Relaxed point defects in Cd2SiP4O14 (C2/c)

Each is one defect in a periodic cell, named by the atoms that it adds and removes. Nearby atoms may have rearranged, and its site needn't be the most stable one. Unless it was free, the lattice is the bulk crystal's, which may come from another functional.

S in place of one P atom (Cd12O84P23SSi6, charge -1), loosely relaxed in r2SCAN:
126
Lattice="8.6604 -7.7571 -0.0066 8.6604 7.7571 -0.0066 -2.8938 0 12.2062" pbc="T T T"
O 10.118 -3.542 0.22
O 1.434 -1.202 0.159
O 10.208 1.447 0.164
O 5.06 -2.652 0.575
O 13.677 -0.032 0.577
O 5.073 2.53 0.662
P 6.14 -1.698 1.012
P 14.785 0.87 1.053
P 6.164 3.48 1.068
O 1.983 1.979 1.316
O 10.533 4.331 1.327
O 10.634 -0.718 1.42
P 10.319 5.786 1.531
P 10.335 -4.353 1.574
Cd 12.563 -1.767 1.62
O 5.73 -0.385 1.569
P 10.354 0.728 1.576
Cd 3.816 0.757 1.638
Cd 12.533 3.377 1.559
O 5.769 4.807 1.598
O 14.398 2.166 1.661
O 7.077 -2.408 2.036
O 15.717 0.086 2.005
O 8.896 0.9 2.113
O 7.109 2.795 2.091
O 8.901 -4.257 2.188
O 8.915 6.015 2.179
O 2.748 -1.248 2.298
O 11.334 -3.581 2.414
O 11.338 1.53 2.402
Si 7.982 1.85 3.04
Si 8.007 7.05 3.035
Si 7.934 -3.296 3.054
O 4.571 -3.699 3.672
O 13.288 -1.018 3.708
O 4.627 1.562 3.706
O 0.212 0.357 3.875
O 7.01 -4.22 3.992
O 8.797 -2.319 3.984
O 7.057 0.929 3.983
O 8.885 2.774 3.974
O 7.083 6.185 4.042
S 1.765 0.847 4.059
P 5.568 -4.449 4.541
Cd 3.462 -1.895 4.472
O 10.141 -0.326 4.521
P 5.602 0.736 4.522
Cd 12.054 0.806 4.487
O 1.587 2.234 4.545
Cd 3.444 3.489 4.502
O 10.156 4.809 4.531
P 5.627 5.966 4.554
O 5.338 -0.715 4.651
O 13.974 1.862 4.722
O 5.375 4.508 4.688
P 9.73 -1.655 5.035
P 9.768 3.475 5.04
O 2.312 -0.049 5.144
O 10.813 -2.604 5.467
O 10.862 2.545 5.488
O 5.663 -3.683 5.931
O 14.378 -1.097 5.973
O 5.742 1.426 5.958
O 8.722 3.612 6.241
O 8.711 -1.483 6.256
O 0.128 0.871 6.571
O 3.579 -2.505 6.703
O 12.271 0.062 6.689
O 3.721 2.724 6.677
P 4.672 1.656 7.134
P 4.642 -3.459 7.158
P 13.347 -0.875 7.177
Cd 2.038 -0.501 7.425
O 9.149 -4.485 7.49
O 0.45 -1.982 7.509
O 9.141 0.696 7.476
O 4.114 0.356 7.57
O 4.234 -4.772 7.714
Cd 11.017 -3.44 7.702
O 12.902 -2.18 7.723
P 8.863 -0.748 7.667
P 0.205 1.805 7.722
Cd 11.06 1.76 7.704
P 8.837 4.338 7.662
O 5.601 -2.78 8.175
O 7.413 -0.915 8.221
O 14.258 -0.146 8.196
O 7.367 4.142 8.169
O 5.594 2.213 8.263
O 7.409 -5.943 8.415
O 9.857 -1.536 8.49
O 9.797 3.535 8.513
O 1.199 1.161 8.738
Si 6.456 -1.839 9.138
Si 6.454 3.243 9.147
Si 6.477 -6.971 9.181
O 3.052 -1.49 9.758
O 11.741 1.039 9.801
O 3.068 3.661 9.828
O 5.505 -0.878 10.014
O 5.522 4.219 10.032
O 5.505 -6.071 10.111
O 7.327 -2.744 10.133
O 7.354 2.385 10.149
O -1.378 -0.222 10.153
Cd 1.9 -3.328 10.518
O -0.013 -2.235 10.591
Cd 10.589 -0.822 10.567
P 4.048 -0.722 10.581
O 8.707 0.363 10.571
P 12.718 1.849 10.631
P 4.093 4.421 10.632
O 8.641 -4.764 10.749
Cd 1.866 1.805 10.686
O 3.756 -4.47 10.823
O 12.509 -1.888 10.841
O 3.801 0.719 10.831
P 8.311 1.673 11.138
P 8.246 -3.416 11.189
P -0.435 -0.929 11.154
O 9.338 -2.466 11.608
O 9.395 2.617 11.576
O 0.627 0.008 11.658
O 4.241 -1.492 11.988
O 12.882 1.113 12.037
O 4.267 3.665 12.034

S in place of one P atom (Cd12O84P23SSi6, atomic moments summing to 0.9 μB), loosely relaxed in r2SCAN:
126
Lattice="8.6604 -7.7571 -0.0066 8.6604 7.7571 -0.0066 -2.8938 0 12.2062" pbc="T T T"
O 1.493 -1.093 0.081
O 10.132 -3.643 0.205
O 10.164 1.474 0.163
O 5.089 -2.657 0.602
O 13.692 -0.033 0.575
O 5.075 2.538 0.658
P 6.149 -1.685 1.042
P 14.79 0.889 1.034
P 6.15 3.501 1.082
O 10.613 4.442 1.239
O 10.591 -0.692 1.419
O 1.953 1.909 1.394
P 10.301 5.874 1.463
P 10.311 -4.413 1.594
Cd 12.499 -1.776 1.602
O 5.714 -0.373 1.577
Cd 3.821 0.774 1.608
P 10.304 0.753 1.579
O 14.395 2.207 1.584
Cd 12.513 3.382 1.59
O 5.736 4.839 1.564
O 15.703 0.156 2.044
O 8.833 5.991 1.992
O 7.104 -2.353 2.071
O 8.847 0.925 2.125
O 7.07 2.843 2.145
O 8.868 -4.274 2.168
O 2.621 -1.103 2.321
O 11.298 -3.62 2.429
O 11.283 1.56 2.407
Si 7.961 6.961 2.956
Si 7.928 -3.311 3.056
Si 7.912 1.841 3.069
O 13.253 -1.008 3.647
O 4.53 -3.612 3.683
O 4.509 1.527 3.699
O 0.331 0.12 3.766
O 6.963 -4.241 3.943
O 6.946 0.893 3.946
O 7.025 6.061 3.924
O 8.797 -2.398 4.045
O 8.786 2.707 4.086
O 10.115 4.758 4.445
P 5.52 -4.408 4.51
Cd 3.299 -1.778 4.456
O 10.145 -0.385 4.527
P 5.503 0.735 4.524
Cd 12.016 0.798 4.472
Cd 3.281 3.333 4.508
P 5.562 5.919 4.472
O 5.218 -0.706 4.719
O 13.893 1.909 4.691
O 1.364 2.197 4.682
O 5.217 4.487 4.651
P 0.971 0.794 5.037
P 9.726 -1.698 5.07
P 9.732 3.462 5.054
O 10.799 -2.651 5.531
O 2.145 -0.08 5.477
O 10.832 2.542 5.509
O 5.695 -3.669 5.915
O 14.406 -1.103 5.869
O 5.67 1.488 5.926
O -0.183 0.722 6.075
O 8.715 -1.489 6.294
O 8.743 3.699 6.288
O 3.589 -2.559 6.696
O 12.314 0.04 6.674
O 3.613 2.683 6.733
P 4.689 -3.479 7.146
P 13.443 -0.853 7.11
P 4.68 1.71 7.164
O 9.169 0.706 7.491
O 0.532 -1.906 7.562
S 8.917 -5.71 7.716
O 4.313 -4.802 7.7
Cd 11.211 -3.281 7.73
Cd 2.398 -0.793 7.653
P 8.897 -0.737 7.693
O 4.244 0.404 7.71
Cd 11.1 1.766 7.698
P 8.905 4.408 7.707
O 4.424 5.607 7.745
O 9.18 -4.274 7.926
O 14.399 -0.078 8.054
O 5.621 -2.753 8.156
O 5.63 2.392 8.182
O 7.457 -5.881 8.295
O 7.463 -0.919 8.278
O 7.453 4.241 8.258
O 9.917 -1.512 8.503
O 1.156 1.166 8.524
O 9.886 3.589 8.519
Si 6.555 -6.965 9.12
Si 6.492 -1.86 9.158
Si 6.507 3.305 9.165
O 3.104 -1.53 9.776
O 11.809 1.008 9.772
O 3.14 3.635 9.822
O -1.213 -0.184 10.026
O 5.581 -6.116 10.082
O 7.328 -2.834 10.12
O 5.547 -0.91 10.057
O 7.367 2.345 10.109
O 5.578 4.239 10.099
P 4.121 -5.943 10.616
Cd 1.936 -3.404 10.595
O 0.069 -2.222 10.586
Cd 10.592 -0.818 10.604
P 4.092 -0.737 10.605
O 8.696 0.332 10.623
O 8.663 -4.838 10.723
Cd 1.924 1.832 10.67
P 4.133 4.417 10.662
O 3.834 -4.498 10.784
O 12.507 -1.899 10.843
O 3.811 0.708 10.789
P -0.344 -0.897 11.102
P 8.293 1.658 11.149
P 8.255 -3.49 11.182
O 9.338 -2.531 11.597
O 0.729 0.042 11.584
O 9.378 2.603 11.586
O 4.252 -1.472 12.015
O 12.916 1.087 12.02
O 4.278 3.662 12.061

S in place of one P atom (Cd24O168P47SSi12, charge +1), relaxed in r2SCAN:
252
Lattice="0 15.5143 0 -5.7666 7.7571 -12.1996 -17.3208 0 0.0132" pbc="T T T"
O -12.93 9.238 -12.02
O -21.567 11.804 -11.995
O -12.906 14.417 -12.027
O -21.584 16.997 -12.017
O -12.901 19.569 -12.04
O -21.559 22.191 -11.989
O -9.363 7.723 -11.588
O -18.027 10.316 -11.591
O -9.372 12.896 -11.589
O -18.021 15.479 -11.588
O -9.371 18.076 -11.577
O -18.032 20.646 -11.582
P -8.289 8.68 -11.157
P -16.942 11.258 -11.14
P -8.289 13.836 -11.14
P -16.934 16.42 -11.142
P -8.282 19.018 -11.138
P -16.942 21.581 -11.133
O -12.48 7.059 -10.791
O -12.475 12.234 -10.804
O -21.134 14.818 -10.783
O -12.465 17.399 -10.804
O -21.134 9.638 -10.715
O -21.113 20.014 -10.749
O -17.343 7.389 -10.592
P -12.768 8.503 -10.611
Cd -19.201 8.576 -10.607
O -8.686 10.001 -10.62
P -21.418 11.088 -10.584
Cd -10.579 11.149 -10.573
O -17.349 12.577 -10.6
P -12.75 13.678 -10.618
Cd -19.22 13.751 -10.583
O -8.683 15.164 -10.614
P -21.417 16.263 -10.608
Cd -10.565 16.321 -10.571
O -17.336 17.743 -10.608
P -12.745 18.844 -10.625
Cd -19.222 18.886 -10.614
O -8.671 20.347 -10.606
P -21.39 21.459 -10.587
Cd -10.573 21.491 -10.591
O -7.353 7.991 -10.111
O -16.022 10.556 -10.106
O -7.373 13.131 -10.102
O -14.197 13.854 -10.062
O -16.01 15.724 -10.109
O -5.542 16.438 -10.054
O -7.351 18.319 -10.111
O -14.194 19.019 -10.069
O -16.023 20.878 -10.098
O -14.217 8.67 -10.049
O -5.547 11.255 -10.037
O -5.519 21.636 -10.027
O -11.776 9.301 -9.788
O -11.756 14.468 -9.792
O -20.423 17.06 -9.786
O -11.755 19.641 -9.8
O -20.414 6.746 -9.748
O -20.436 11.889 -9.749
Si -6.517 7.027 -9.169
Si -15.155 9.618 -9.142
Si -6.503 12.202 -9.142
Si -15.127 14.801 -9.146
Si -6.482 17.384 -9.146
Si -15.133 19.949 -9.145
O -9.852 6.729 -8.498
O -18.572 9.336 -8.478
O -9.866 11.878 -8.487
O -18.516 14.467 -8.481
O -9.854 17.071 -8.493
O -18.497 19.598 -8.511
O -14.271 5.373 -8.178
O -7.407 6.125 -8.195
O -5.641 8.045 -8.194
O -16.124 8.693 -8.235
O -14.281 10.543 -8.172
O -7.423 11.246 -8.224
O -5.626 13.135 -8.183
O -16.063 13.872 -8.22
O -14.254 15.738 -8.19
O -7.415 16.446 -8.225
O -5.604 18.334 -8.197
O -16.059 18.995 -8.226
Cd -19.663 5.877 -7.744
P -8.877 5.935 -7.658
O -12.951 7.398 -7.675
P -17.566 8.534 -7.67
Cd -11.075 8.568 -7.695
P -8.876 11.081 -7.665
Cd -19.671 11.219 -7.705
O -12.947 12.566 -7.678
P -17.505 13.695 -7.657
Cd -11.061 13.735 -7.695
O -4.267 15.136 -7.674
Cd -19.717 16.322 -7.696
P -8.867 16.27 -7.669
O -12.932 17.751 -7.672
P -17.505 18.816 -7.67
Cd -11.051 18.914 -7.698
O -4.285 20.358 -7.656
O -4.387 9.957 -7.58
O -17.872 7.094 -7.489
O -9.153 9.635 -7.487
O -17.765 12.247 -7.465
O -9.151 14.825 -7.499
O -17.792 17.377 -7.474
O -9.141 20.003 -7.492
P -4.686 19.018 -7.151
P -13.347 6.073 -7.143
S -4.78 8.664 -7.134
P -13.353 11.245 -7.143
P -4.693 13.82 -7.15
P -13.336 16.427 -7.145
O -12.258 5.134 -6.698
O -3.732 7.761 -6.747
O -12.27 10.3 -6.694
O -3.628 12.846 -6.709
O -12.257 15.478 -6.696
O -3.598 18.077 -6.713
O -17.366 4.065 -6.27
O -8.719 6.671 -6.254
O -17.398 9.258 -6.258
O -8.711 11.816 -6.258
O -17.358 14.434 -6.251
O -8.708 17 -6.259
O -5.792 8.785 -5.97
O -14.361 6.26 -5.918
O -14.368 11.437 -5.92
O -5.701 14.015 -5.924
O -14.357 16.613 -5.925
O -5.705 19.2 -5.93
O -19.452 5.225 -5.507
O -10.824 7.794 -5.48
O -19.508 10.396 -5.529
O -10.811 12.96 -5.487
O -19.469 15.552 -5.484
O -10.806 18.139 -5.487
P -18.43 9.454 -5.052
P -18.378 4.265 -5.047
P -9.744 6.849 -5.034
P -9.731 12.016 -5.037
P -18.383 14.612 -5.034
P -9.726 17.193 -5.038
O -5.258 10.992 -4.782
O -13.923 3.274 -4.688
O -5.255 5.867 -4.721
O -13.925 8.441 -4.688
O -13.929 13.613 -4.68
O -5.254 16.199 -4.701
O -18.801 2.95 -4.517
Cd -12.018 4.356 -4.488
P -5.544 4.42 -4.522
O -10.136 5.521 -4.509
P -14.201 6.996 -4.509
O -18.867 8.131 -4.543
Cd -12.025 9.536 -4.482
P -5.562 9.578 -4.497
O -10.134 10.692 -4.505
Cd -3.357 12.133 -4.481
P -14.214 12.168 -4.51
O -18.788 13.281 -4.519
Cd -12.015 14.7 -4.487
P -5.547 14.757 -4.518
O -10.131 15.871 -4.504
P -14.201 17.343 -4.515
Cd -3.353 17.287 -4.498
Cd -3.334 6.864 -4.41
O -6.987 4.256 -3.954
O -17.463 4.961 -4.007
O -8.818 7.543 -3.995
O -7.007 9.403 -3.979
O -17.52 10.139 -4.003
O -15.668 11.988 -3.959
O -8.804 12.713 -4.005
O -6.995 14.591 -3.962
O -17.47 15.303 -3.987
O -15.651 17.169 -3.955
O -8.8 17.893 -4.004
O -15.65 6.822 -3.947
O -4.541 3.635 -3.703
O -13.21 6.202 -3.683
O -4.563 8.757 -3.735
O -13.227 11.371 -3.681
O -4.56 13.953 -3.693
O -13.212 16.547 -3.689
Si -7.931 3.314 -3.04
Si -16.586 5.883 -3.031
Si -7.949 8.473 -3.032
Si -16.613 11.056 -3.045
Si -7.935 13.652 -3.044
Si -16.591 16.24 -3.033
O -11.308 3.629 -2.394
O -2.643 6.179 -2.37
O -11.312 8.797 -2.394
O -2.662 11.372 -2.407
O -11.314 13.965 -2.391
O -2.652 16.556 -2.405
O -17.532 1.672 -2.126
O -7.058 2.38 -2.077
O -8.869 4.257 -2.128
O -15.732 4.944 -2.057
O -17.532 6.828 -2.125
O -7.051 7.557 -2.083
O -8.872 9.433 -2.13
O -15.75 10.108 -2.087
O -17.544 12.002 -2.128
O -7.051 12.716 -2.092
O -8.872 14.585 -2.124
O -15.727 15.31 -2.056
Cd -12.496 1.781 -1.613
P -1.66 1.84 -1.584
O -14.392 2.927 -1.561
Cd -3.866 4.335 -1.581
P -10.319 4.427 -1.571
O -5.723 5.537 -1.592
Cd -12.513 6.948 -1.599
P -1.651 6.992 -1.561
O -14.404 8.101 -1.573
Cd -3.841 9.532 -1.574
P -10.325 9.597 -1.569
O -5.718 10.699 -1.619
Cd -12.515 12.124 -1.604
P -1.671 12.174 -1.582
O -14.401 13.285 -1.557
Cd -3.857 14.711 -1.602
P -10.322 14.757 -1.564
O -5.743 15.864 -1.574
O -1.943 3.283 -1.403
O -10.603 5.871 -1.393
O -1.945 8.436 -1.403
O -10.61 11.04 -1.386
O -1.957 13.617 -1.408
O -10.602 16.201 -1.38
P -14.812 9.426 -1.051
P -6.124 12.016 -1.063
P -6.145 1.672 -1.039
P -14.793 4.251 -1.03
P -6.126 6.855 -1.048
P -14.791 14.615 -1.034
O -5.058 2.611 -0.586
O -13.717 5.201 -0.584
O -5.043 7.801 -0.604
O -13.732 10.38 -0.614
O -5.039 12.955 -0.609
O -13.705 15.559 -0.596
O -1.501 1.105 -0.172
O -10.16 3.696 -0.16
O -1.489 6.267 -0.152
O -10.155 8.858 -0.165
O -1.509 11.443 -0.172
O -10.163 14.019 -0.156

S in place of one P atom (Cd12O84P23SSi6, charge +1), relaxed in HSE06:
126
Lattice="8.6604 -7.7571 -0.0066 8.6604 7.7571 -0.0066 -2.8938 0 12.2062" pbc="T T T"
O 10.199 -3.743 0.171
O 1.547 -1.084 0.205
O 10.142 1.467 0.171
O 5.068 -2.634 0.591
O 13.747 -0.044 0.595
O 5.082 2.566 0.603
P 6.143 -1.693 1.045
P 14.818 0.914 1.015
P 6.159 3.515 1.041
O 10.611 -0.687 1.416
O 10.648 4.512 1.443
O 1.959 1.879 1.479
O 14.41 2.229 1.548
P 10.34 -4.43 1.59
P 1.709 -1.806 1.607
Cd 12.521 -1.761 1.598
O 5.732 -0.38 1.585
Cd 3.891 0.825 1.595
P 10.313 0.751 1.581
Cd 12.521 3.367 1.576
O 5.745 4.826 1.583
O 8.897 -4.246 2.147
O 7.056 -2.401 2.077
O 15.763 0.239 2.053
O 7.096 2.824 2.06
O 8.873 0.924 2.156
O 8.925 6.135 2.17
O 11.324 -3.63 2.414
O 2.681 -1.006 2.442
O 11.305 1.552 2.393
Si 7.935 -3.313 3.042
Si 7.936 1.886 3.043
Si 7.928 7.044 3.018
O 4.585 -3.678 3.686
O 13.242 -1.024 3.696
O 4.53 1.6 3.71
O 6.966 0.966 3.946
O 7.02 -4.278 3.956
O 8.781 -2.373 4.016
O 0.118 0.297 4.018
O 8.796 2.831 4.005
O 7.027 6.15 3.983
Cd 3.428 -1.878 4.443
P 5.578 -4.454 4.52
P 14.235 -1.795 4.529
O 10.17 -0.398 4.526
P 5.528 0.792 4.512
Cd 12.016 0.82 4.485
Cd 3.423 3.472 4.476
O 10.149 4.827 4.549
O 1.374 2.187 4.628
O 5.215 -0.644 4.672
O 13.958 1.865 4.702
O 5.326 4.517 4.71
P 9.723 -1.704 5.047
P 9.722 3.5 5.049
S 0.977 0.906 5.073
O 10.775 -2.688 5.479
O 2.013 0.002 5.452
O 10.795 2.546 5.483
O 5.726 -3.702 5.915
O 14.389 -1.062 5.927
O 5.692 1.494 5.927
O -0.022 1.03 6.231
O 8.727 -1.499 6.273
O 8.71 3.686 6.266
O 3.601 2.656 6.647
O 3.666 -2.51 6.676
O 12.29 0.049 6.7
P 4.718 -3.485 7.134
P 13.365 -0.896 7.141
P 4.663 1.704 7.125
O 9.175 -4.54 7.427
O 0.502 -1.905 7.495
O 9.177 0.662 7.514
O 12.959 -2.224 7.643
O 4.207 0.395 7.638
O 4.269 -4.788 7.659
Cd 11.076 -3.382 7.706
P 8.878 -0.775 7.681
P 0.205 1.807 7.701
Cd 11.065 1.773 7.697
P 8.87 4.409 7.672
Cd 2.433 -0.902 7.792
O 7.428 -6.122 8.225
O 5.644 -2.813 8.173
O 7.435 -0.947 8.241
O 14.286 -0.22 8.189
O 5.572 2.392 8.171
O 7.433 4.226 8.242
O 9.858 -1.581 8.502
O 1.198 0.987 8.463
O 9.874 3.631 8.487
Si 6.468 3.298 9.141
Si 6.475 -7.042 9.165
Si 6.498 -1.883 9.156
O 3.132 -1.588 9.827
O 11.774 1.031 9.781
O 3.111 3.627 9.792
O 5.541 -6.073 10.041
O 5.541 4.254 10.046
O 7.342 -2.824 10.134
O 5.554 -0.943 10.06
O 7.306 2.342 10.111
O -1.319 -0.188 10.158
P 4.095 -5.922 10.605
O 8.729 -4.8 10.582
Cd 1.884 -3.416 10.604
O 0.037 -2.194 10.62
P 4.117 -0.774 10.635
Cd 10.56 -0.804 10.584
O 8.682 0.361 10.627
Cd 1.943 1.783 10.608
P 4.1 4.431 10.607
O 3.793 -4.488 10.787
O 12.469 -1.888 10.762
O 3.814 0.664 10.781
P 8.296 -3.503 11.146
P 8.245 1.672 11.148
P -0.368 -0.884 11.166
O 9.353 -2.544 11.6
O 0.71 0.068 11.592
O 9.309 2.637 11.584
O 4.274 -1.481 12.046
O 12.927 1.102 12.001
O 4.259 3.714 12.018

S in place of one P atom (Cd12O84P23SSi6, atomic moments summing to 0.9 μB), loosely relaxed in HSE06:
126
Lattice="8.6604 -7.7571 -0.0066 8.6604 7.7571 -0.0066 -2.8938 0 12.2062" pbc="T T T"
O 10.161 -3.634 0.197
O 1.51 -1.128 0.201
O 10.163 1.456 0.178
O 5.062 -2.644 0.586
O 13.716 -0.06 0.641
O 5.092 2.511 0.568
P 6.144 -1.702 1.023
P 6.162 3.454 1.026
P 14.788 0.888 1.084
O 1.98 1.921 1.343
O 10.647 -0.703 1.414
O 10.635 4.473 1.437
P 10.35 -4.408 1.572
P 1.685 -1.844 1.602
Cd 12.558 -1.785 1.633
O 5.738 -0.395 1.579
P 10.346 0.732 1.584
Cd 3.874 0.814 1.59
O 14.379 2.192 1.642
Cd 12.529 3.378 1.59
O 5.745 4.749 1.606
O 7.088 -2.416 2.027
O 7.104 2.742 2.029
O 15.748 0.197 2.086
O 8.919 -4.261 2.178
O 8.908 0.887 2.161
O 8.901 6.077 2.166
O 11.35 -3.63 2.398
O 2.677 -1.038 2.409
O 11.33 1.538 2.398
Si 7.945 -3.307 3.035
Si 7.968 1.857 3.035
Si 7.989 7.06 3.054
O 4.582 -3.652 3.699
O 13.284 -1.04 3.728
O 4.632 1.583 3.678
O 0.277 0.295 3.908
O 7.015 -4.235 3.967
O 8.785 -2.344 3.995
O 7.046 0.936 3.983
O 8.822 2.839 3.964
O 7.081 6.193 4.053
O 1.747 2.086 4.225
P 5.575 -4.432 4.531
Cd 3.425 -1.839 4.457
O 10.194 -0.399 4.524
P 5.589 0.761 4.506
Cd 12.045 0.814 4.489
Cd 3.517 3.489 4.462
O 10.167 4.815 4.554
P 5.63 5.977 4.581
O 5.283 -0.676 4.65
O 13.958 1.886 4.699
O 5.403 4.524 4.749
P 9.74 -1.706 5.036
S 1.184 0.973 4.959
P 9.735 3.487 5.036
O 2.171 -0.031 5.364
O 10.783 -2.699 5.46
O 10.795 2.523 5.475
O 5.709 -3.694 5.932
O 5.723 1.455 5.932
O 14.39 -1.058 5.976
O 8.706 3.654 6.244
O 8.741 -1.5 6.26
O -0.369 0.992 6.445
O 3.656 2.667 6.641
O 3.658 -2.488 6.696
O 12.286 0.076 6.701
P 4.697 -3.471 7.149
P 4.685 1.684 7.121
P 13.36 -0.859 7.177
O 9.182 -4.566 7.419
O 0.486 -1.94 7.473
O 9.168 0.663 7.501
O 4.205 0.384 7.628
P 8.754 -5.972 7.678
O 4.241 -4.771 7.679
Cd 11.042 -3.427 7.694
O 12.922 -2.171 7.697
Cd 2.335 -0.798 7.722
P 8.879 -0.776 7.671
Cd 11.06 1.768 7.707
P 8.855 4.381 7.651
O 5.643 -2.823 8.188
O 7.428 -0.946 8.216
O 14.275 -0.142 8.2
O 5.599 2.338 8.186
O 7.413 4.201 8.211
O 7.408 -5.935 8.5
O 9.854 -1.576 8.498
O 1.135 0.998 8.491
O 9.842 3.597 8.482
Si 6.49 -1.868 9.147
Si 6.464 3.291 9.14
Si 6.448 -6.987 9.226
O 3.102 -1.574 9.772
O 11.719 1.043 9.828
O 3.092 3.626 9.791
O 5.527 -0.922 10.027
O 5.52 4.25 10.023
O 5.476 -6.084 10.131
O 7.355 -2.768 10.142
O 7.308 2.374 10.14
O -1.386 -0.225 10.177
Cd 1.868 1.764 10.535
Cd 1.859 -3.388 10.574
O -0.003 -2.214 10.606
P 4.08 -0.766 10.59
Cd 10.553 -0.808 10.595
O 8.681 0.377 10.604
P 4.085 4.42 10.605
O 8.718 -4.754 10.68
P 12.695 1.839 10.66
O 3.736 -4.483 10.85
O 12.458 -1.9 10.787
O 3.775 0.669 10.755
P 8.282 -3.442 11.183
P -0.412 -0.906 11.162
P 8.257 1.681 11.152
O 9.344 -2.481 11.626
O 0.671 0.039 11.591
O 9.324 2.638 11.594
O 4.242 -1.486 11.999
O 4.263 3.691 12.009
O 12.868 1.105 12.059

S in place of one P atom (Cd12O84P23SSi6, charge -1), loosely relaxed in HSE06:
126
Lattice="8.6604 -7.7571 -0.0066 8.6604 7.7571 -0.0066 -2.8938 0 12.2062" pbc="T T T"
O 10.125 -3.552 0.226
O 1.442 -1.212 0.171
O 10.206 1.445 0.172
O 5.079 -2.669 0.574
O 13.697 -0.038 0.584
O 5.1 2.515 0.656
P 6.147 -1.707 1.006
P 14.796 0.872 1.051
P 6.174 3.479 1.057
O 1.989 1.985 1.327
O 10.636 -0.702 1.442
O 10.536 4.335 1.351
P 10.319 5.787 1.543
P 10.341 -4.351 1.579
Cd 12.563 -1.761 1.619
O 5.72 -0.404 1.56
P 10.351 0.739 1.584
Cd 3.819 0.753 1.638
Cd 12.538 3.376 1.562
O 5.759 4.798 1.578
O 14.4 2.16 1.657
O 7.093 -2.405 2.024
O 15.744 0.107 1.998
O 8.898 0.915 2.122
O 7.124 2.814 2.082
O 8.919 -4.247 2.206
O 8.926 6.031 2.197
O 2.755 -1.255 2.298
O 11.345 -3.588 2.412
O 11.332 1.539 2.405
Si 7.98 1.867 3.039
Si 8.015 7.071 3.039
Si 7.938 -3.288 3.053
O 4.571 -3.692 3.679
O 13.285 -1.002 3.705
O 4.629 1.567 3.706
O 0.225 0.363 3.886
O 7.005 -4.208 3.982
O 8.781 -2.312 3.997
S 1.767 0.826 4.046
O 7.05 0.947 3.975
O 8.869 2.791 3.984
O 7.075 6.208 4.03
P 5.571 -4.44 4.537
Cd 3.464 -1.888 4.472
O 10.157 -0.347 4.534
P 5.602 0.743 4.516
Cd 12.053 0.815 4.491
O 1.607 2.194 4.544
Cd 3.448 3.497 4.503
O 10.171 4.797 4.549
P 5.625 5.985 4.545
O 5.335 -0.704 4.629
O 13.976 1.876 4.712
O 5.367 4.532 4.666
P 9.723 -1.663 5.044
P 9.76 3.473 5.049
O 2.294 -0.055 5.131
O 10.786 -2.63 5.47
O 10.836 2.529 5.495
O 5.669 -3.684 5.926
O 14.372 -1.095 5.964
O 5.735 1.416 5.952
O 8.72 3.628 6.245
O 8.715 -1.475 6.263
O 0.124 0.862 6.578
O 3.607 -2.487 6.693
O 12.291 0.073 6.691
O 3.739 2.736 6.67
P 4.652 -3.452 7.146
P 4.675 1.659 7.126
P 13.355 -0.873 7.172
Cd 2.024 -0.492 7.42
O 9.159 -4.507 7.521
O 0.447 -1.986 7.525
O 9.146 0.684 7.496
O 4.094 0.374 7.558
O 4.222 -4.756 7.691
Cd 11.017 -3.447 7.708
O 12.895 -2.172 7.706
P 8.86 -0.755 7.675
P 0.201 1.788 7.732
Cd 11.061 1.757 7.707
P 8.831 4.337 7.666
O 5.616 -2.797 8.168
O 7.413 -0.93 8.224
O 14.279 -0.164 8.188
O 5.604 2.203 8.249
O 7.37 4.131 8.175
O 7.419 -5.961 8.432
O 9.848 -1.546 8.494
O 9.795 3.537 8.507
O 1.192 1.143 8.742
Si 6.455 -1.852 9.137
Si 6.449 3.232 9.143
Si 6.478 -6.987 9.183
O 3.053 -1.501 9.759
O 11.737 1.026 9.797
O 3.064 3.662 9.832
O 5.496 -0.893 10.003
O 5.51 4.208 10.014
O 5.489 -6.089 10.092
O 7.31 -2.755 10.142
O -1.393 -0.227 10.174
O 7.333 2.381 10.16
Cd 1.895 -3.327 10.515
O -0.007 -2.221 10.6
Cd 10.582 -0.826 10.571
P 4.047 -0.734 10.576
O 8.713 0.383 10.583
P 12.71 1.837 10.619
P 4.093 4.42 10.625
Cd 1.869 1.8 10.683
O 8.66 -4.743 10.754
O 3.741 -4.486 10.797
O 12.508 -1.894 10.826
O 3.797 0.703 10.811
P 8.299 1.682 11.147
P 8.239 -3.408 11.194
P -0.442 -0.926 11.167
O 9.313 -2.445 11.613
O 9.368 2.637 11.582
O 0.613 0.014 11.666
O 4.236 -1.487 11.983
O 12.871 1.12 12.027
O 4.268 3.675 12.025
